Relaxed point defects in SrSn5As4 (P2/m)

Each is one defect in a periodic cell, named by the atoms that it adds and removes. Nearby atoms may have rearranged, and its site needn't be the most stable one. Unless it was free, the lattice is the bulk crystal's, which may come from another functional.

One interstitial H atom (As16HSn20Sr4), relaxed in r2SCAN with the lattice free:
41
Lattice="4.8453 0 9.0416 7.1938 8.3855 0.0442 -14.3876 0 -0.0883" pbc="T T T"
Sr -14.338 0.01 -0.071
Sn -10.775 2.092 -0.049
Sn -3.581 2.103 -0.004
Sr -7.145 4.185 -0.027
Sr -0.04 4.291 0.028
Sn 3.603 6.29 0.032
Sr -0.04 8.289 0.028
As -11.88 0.036 1.863
As -8.433 2.077 1.934
As -4.686 4.158 1.908
As 2.484 4.21 1.921
As 2.484 8.37 1.921
As -1.24 2.118 1.979
As 5.975 6.29 2.002
As -1.204 6.29 2.286
Sn -5.926 6.29 3.23
Sn -5.942 2.116 3.263
Sn 1.251 2.079 3.307
Sn -9.617 0.041 3.42
Sn -2.377 0 3.357
Sn 4.817 4.195 3.401
Sn 1.293 6.29 3.41
Sn -2.423 4.154 3.464
Sn -7.203 0.017 5.604
Sn 0.08 0.013 5.626
Sn -7.114 4.182 5.582
Sn -0.009 4.177 5.648
Sn -3.561 2.121 5.701
Sn 3.633 2.074 5.745
Sn -3.551 6.29 5.736
Sn 3.634 6.29 5.728
As -4.866 0.068 7.021
As -8.317 2.14 7.014
As -1.138 6.29 7.02
As 6.145 6.29 7.031
As -1.123 2.055 7.059
As 2.328 4.126 7.066
As -4.819 4.183 7.118
As 2.375 0.012 7.162
H 3.626 6.29 8.512
Sn 1.785 6.29 8.935
